Relaxed structures: P4/nmm CaHI(001) on I4/mmm CaO2(001)

5 cells of CaHI(001) on 8 of CaO2(001), with [2-10] along [110]; the film is strained by +3.2% and +3.2% in the plane and −4.0% along its normal. The learned potential PET-MAD placed the film on the substrate, for up to three pairs of terminations. DFT then relaxed up to 6 Å on each side of the interface, with the rest of the substrate held and the rest of the film rigid, and the same atoms of each slab alone.

The interface (78 Ca, 30 H, 30 I and 96 O atoms), relaxed in r2SCAN+rVV10:
234
Lattice="6.5462 6.5462 0 -6.5462 6.5462 0 0 0 57.6" pbc="T T F"
O -0.003 3.264 7.179
O -3.276 6.537 7.179
O -0.002 6.537 7.179
O 3.271 6.537 7.179
O -3.276 9.81 7.179
O -0.003 9.81 7.179
O 3.271 9.81 7.179
O -0.002 13.084 7.179
Ca -1.639 4.902 8.002
Ca 1.634 4.902 8.002
Ca -4.912 8.175 8.002
Ca -1.639 8.175 8.002
Ca 1.634 8.175 8.002
Ca 4.907 8.176 8.002
Ca -1.639 11.449 8.002
Ca 1.634 11.449 8.002
O 0 3.267 8.688
O -3.273 6.54 8.688
O 0 6.54 8.688
O 3.273 6.54 8.688
O -3.273 9.813 8.688
O 0 9.813 8.688
O 3.273 9.813 8.688
O 0 13.086 8.688
O 1.622 1.641 10.541
O -1.651 4.914 10.541
O 1.622 4.914 10.541
O 4.895 4.914 10.541
O -1.651 8.188 10.541
O 1.622 8.188 10.541
O 4.895 8.188 10.541
O 1.622 11.461 10.541
Ca -0.01 3.274 11.303
Ca 3.263 3.274 11.303
Ca -3.283 6.547 11.303
Ca -0.01 6.547 11.303
Ca 3.264 6.547 11.303
Ca 6.537 6.547 11.303
Ca -0.01 9.82 11.303
Ca 3.264 9.82 11.303
O -1.637 1.637 12.039
O 1.637 1.637 12.039
O -4.91 4.91 12.039
O -1.637 4.91 12.039
O 1.637 4.91 12.039
O 4.91 4.91 12.039
O -1.637 8.183 12.039
O 1.637 8.183 12.039
O 0 0 13.852
O -3.273 3.273 13.852
O 0 3.273 13.852
O 3.273 3.273 13.852
O -3.273 6.546 13.852
O 0 6.546 13.852
O 3.273 6.546 13.852
O 0 9.819 13.852
Ca -1.637 1.637 14.604
Ca 1.637 1.637 14.604
Ca -4.91 4.91 14.604
Ca -1.637 4.91 14.604
Ca 1.637 4.91 14.604
Ca 4.91 4.91 14.604
Ca -1.637 8.183 14.604
Ca 1.637 8.183 14.604
O 0 0 15.355
O -3.273 3.273 15.355
O 0 3.273 15.355
O 3.273 3.273 15.355
O -3.273 6.546 15.355
O 0 6.546 15.355
O 3.273 6.546 15.355
O 0 9.819 15.355
O -1.637 1.637 17.169
O 1.637 1.637 17.169
O -4.91 4.91 17.169
O -1.637 4.91 17.169
O 1.637 4.91 17.169
O 4.91 4.91 17.169
O -1.637 8.183 17.169
O 1.637 8.183 17.169
Ca 0 0 17.921
Ca -3.273 3.273 17.921
Ca 0 3.273 17.921
Ca 3.273 3.273 17.921
Ca -3.273 6.546 17.921
Ca 0 6.546 17.921
Ca 3.273 6.546 17.921
Ca 0 9.819 17.921
O -1.637 1.637 18.672
O 1.637 1.637 18.672
O -4.91 4.91 18.672
O -1.637 4.91 18.672
O 1.637 4.91 18.672
O 4.91 4.91 18.672
O -1.637 8.183 18.672
O 1.637 8.183 18.672
O 0 0 20.486
O -3.273 3.273 20.486
O 0 3.273 20.486
O 3.273 3.273 20.486
O -3.273 6.546 20.486
O 0 6.546 20.486
O 3.273 6.546 20.486
O 0 9.819 20.486
Ca 1.632 1.639 21.239
Ca -1.635 4.907 21.24
Ca 1.634 4.907 21.238
Ca 4.9 4.906 21.24
Ca -1.64 8.18 21.238
Ca 1.634 8.174 21.239
Ca 4.905 8.179 21.238
Ca 1.632 11.453 21.241
O -0.004 3.272 21.978
O 3.261 3.272 21.978
O -3.277 6.548 21.974
O -0.001 6.538 21.978
O 3.262 6.535 21.979
O 6.53 6.544 21.974
O -0.012 9.806 21.974
O 3.272 9.807 21.974
O 1.635 11.452 23.744
O -1.64 1.641 23.807
O 1.612 1.64 23.799
O -1.635 4.938 23.796
O -1.645 8.192 23.806
O 1.653 8.175 23.807
O -1.646 11.442 23.81
O 1.634 4.912 23.862
Ca -3.273 3.278 24.456
Ca -0.008 3.277 24.53
Ca 3.266 3.27 24.546
Ca 6.54 6.543 24.459
Ca -3.281 6.551 24.453
Ca -0.001 6.553 24.539
Ca 0 9.817 24.462
Ca 3.275 6.545 24.553
O -4.913 4.913 25.249
O -1.652 4.9 25.301
O -4.91 8.173 25.304
O -1.639 8.176 25.312
O 1.63 8.199 25.313
O 4.909 8.179 25.312
O -1.626 11.453 25.316
O 1.631 4.91 25.37
I -1.071 3.65 28.268
I 4.135 6.301 28.257
I 0.211 7.58 28.264
I -3.684 8.92 28.263
I 1.532 11.526 28.313
Ca 0.223 1.057 29.801
Ca 1.535 4.977 29.791
Ca -2.386 6.288 29.804
Ca 2.843 8.896 29.801
Ca -1.093 10.214 29.799
H 0.874 9.549 30.95
H -0.443 12.183 30.949
H 0.885 3.013 30.952
H -3.04 4.318 30.951
H 3.498 4.328 30.952
H -0.429 5.628 30.953
H 2.185 6.94 30.953
H -4.354 6.952 30.95
H 4.806 8.248 30.954
H -1.739 8.251 30.954
Ca -1.082 3.666 32.108
Ca 4.149 6.287 32.112
Ca 0.224 7.593 32.109
Ca -3.702 8.908 32.11
Ca 1.533 11.523 32.09
I 0.224 1.049 33.622
I 1.534 4.977 33.622
I -2.394 6.286 33.622
I 2.843 8.905 33.622
I -1.085 10.214 33.622
I -1.087 3.667 36.702
I 4.15 6.285 36.702
I 0.223 7.595 36.702
I -3.705 8.904 36.702
I 1.532 11.522 36.702
Ca 0.223 1.049 38.205
Ca 1.532 4.977 38.205
Ca -2.395 6.286 38.205
Ca 2.842 8.904 38.205
Ca -1.086 10.214 38.205
H 0.877 3.016 39.365
H -3.051 4.325 39.365
H 3.498 4.322 39.367
H -0.43 5.631 39.367
H -4.357 6.94 39.367
H 2.186 6.943 39.365
H 4.807 8.249 39.367
H -1.742 8.253 39.365
H 0.88 9.559 39.367
H -0.433 12.18 39.365
Ca -1.087 3.668 40.526
Ca 4.15 6.286 40.526
Ca 0.223 7.595 40.526
Ca -3.705 8.905 40.526
Ca 1.532 11.523 40.526
I 0.224 1.049 42.032
I 1.534 4.977 42.032
I -2.394 6.286 42.032
I 2.843 8.905 42.032
I -1.085 10.214 42.032
I -1.087 3.667 45.112
I 4.15 6.285 45.112
I 0.223 7.595 45.112
I -3.705 8.904 45.112
I 1.532 11.522 45.112
Ca 0.223 1.049 46.615
Ca 1.532 4.977 46.615
Ca -2.395 6.286 46.615
Ca 2.842 8.904 46.615
Ca -1.086 10.214 46.615
H 0.877 3.018 47.773
H -3.051 4.328 47.773
H 3.495 4.323 47.775
H -0.433 5.633 47.775
H -4.361 6.942 47.775
H 2.186 6.946 47.773
H -1.742 8.255 47.773
H 4.804 8.251 47.775
H 0.876 9.56 47.775
H -0.433 12.183 47.773
Ca -1.088 3.67 48.928
Ca 4.149 6.288 48.928
Ca 0.221 7.598 48.928
Ca -3.707 8.907 48.928
Ca 1.53 11.525 48.928
I 0.224 1.053 50.468
I 1.533 4.981 50.468
I -2.395 6.29 50.468
I 2.842 8.909 50.468
I -1.086 10.218 50.468

The strained slab of P4/nmm CaHI(001) alone (30 Ca, 30 H and 30 I atoms), relaxed in r2SCAN+rVV10:
90
Lattice="6.5462 6.5462 0 -6.5462 6.5462 0 0 0 35.84" pbc="T T F"
I -1.084 3.668 6.818
I 4.153 6.286 6.817
I 0.225 7.596 6.817
I -3.703 8.905 6.817
I 1.534 11.523 6.818
Ca 0.225 1.049 8.352
Ca 1.534 4.977 8.352
Ca -2.394 6.287 8.353
Ca 2.843 8.904 8.353
Ca -1.085 10.214 8.352
H 0.879 3.013 9.505
H -3.049 4.322 9.505
H 3.498 4.322 9.504
H -0.43 5.632 9.504
H -4.357 6.941 9.504
H 2.189 6.941 9.504
H -1.739 8.25 9.505
H 4.807 8.25 9.504
H 0.88 9.559 9.505
H -0.43 12.177 9.504
Ca -1.084 3.667 10.658
Ca 4.153 6.285 10.66
Ca 0.225 7.595 10.659
Ca -3.703 8.904 10.659
Ca 1.534 11.523 10.659
I 0.226 1.047 12.166
I 1.536 4.974 12.166
I -2.392 6.284 12.166
I 2.845 8.902 12.166
I -1.083 10.211 12.166
I -1.084 3.664 15.246
I 4.152 6.283 15.246
I 0.225 7.592 15.246
I -3.703 8.902 15.246
I 1.534 11.52 15.246
Ca 0.225 1.046 16.749
Ca 1.534 4.974 16.749
Ca -2.393 6.284 16.749
Ca 2.844 8.902 16.749
Ca -1.084 10.211 16.749
H 0.879 3.013 17.91
H -3.049 4.322 17.91
H 3.5 4.319 17.911
H -0.428 5.628 17.911
H -4.355 6.938 17.911
H 2.188 6.941 17.91
H 4.809 8.247 17.911
H -1.74 8.25 17.91
H 0.882 9.556 17.911
H -0.43 12.178 17.91
Ca -1.084 3.665 19.07
Ca 4.153 6.284 19.07
Ca 0.225 7.593 19.07
Ca -3.703 8.902 19.07
Ca 1.534 11.521 19.07
I 0.226 1.047 20.576
I 1.536 4.974 20.576
I -2.392 6.284 20.576
I 2.845 8.902 20.576
I -1.083 10.211 20.576
I -1.084 3.664 23.656
I 4.152 6.283 23.656
I 0.225 7.592 23.656
I -3.703 8.902 23.656
I 1.534 11.52 23.656
Ca 0.225 1.046 25.159
Ca 1.534 4.974 25.159
Ca -2.393 6.284 25.159
Ca 2.844 8.902 25.159
Ca -1.084 10.211 25.159
H 0.879 3.016 26.317
H -3.049 4.325 26.317
H 3.497 4.321 26.319
H -0.431 5.63 26.319
H -4.358 6.939 26.319
H 2.188 6.944 26.317
H 4.806 8.249 26.319
H -1.74 8.253 26.317
H 0.879 9.558 26.319
H -0.43 12.181 26.317
Ca -1.086 3.667 27.473
Ca 4.151 6.286 27.473
Ca 0.223 7.595 27.473
Ca -3.704 8.905 27.473
Ca 1.533 11.523 27.473
I 0.226 1.051 29.013
I 1.535 4.978 29.013
I -2.393 6.288 29.013
I 2.844 8.906 29.013
I -1.083 10.215 29.013
